Relaxed crystal structures

Li2SiH6 (P-31m), relaxed in HSE06:
{"group": "P-31m", "cell": {"a": 4.515, "c": 3.933}, "sites": [["Si", "1a", 0, 0, 0], ["Li", "2d", "1/3", "2/3", 0.5], ["H", "6k", 0.291, 0, 0.2301]]}

HgTa2O6 (P-31m), relaxed in HSE06:
{"group": "P-31m", "cell": {"a": 5.294, "c": 4.898}, "sites": [["Hg", "1a", 0, 0, 0], ["Ta", "2d", "1/3", "2/3", 0.5], ["O", "6k", 0.3714, 0, 0.2827]]}

Bi2HgO6 (P-31m), relaxed in HSE06:
{"group": "P-31m", "cell": {"a": 5.539, "c": 4.908}, "sites": [["Hg", "1a", 0, 0, 0], ["Bi", "2d", "1/3", "2/3", 0.5], ["O", "6k", 0.3619, 0, 0.2715]]}

SnSb2O6 (P-31m), relaxed in HSE06:
{"group": "P-31m", "cell": {"a": 5.296, "c": 5.324}, "sites": [["Sn", "1a", 0, 0, 0], ["Sb", "2d", "1/3", "2/3", 0.5], ["O", "6k", 0.3754, 0, 0.295]]}
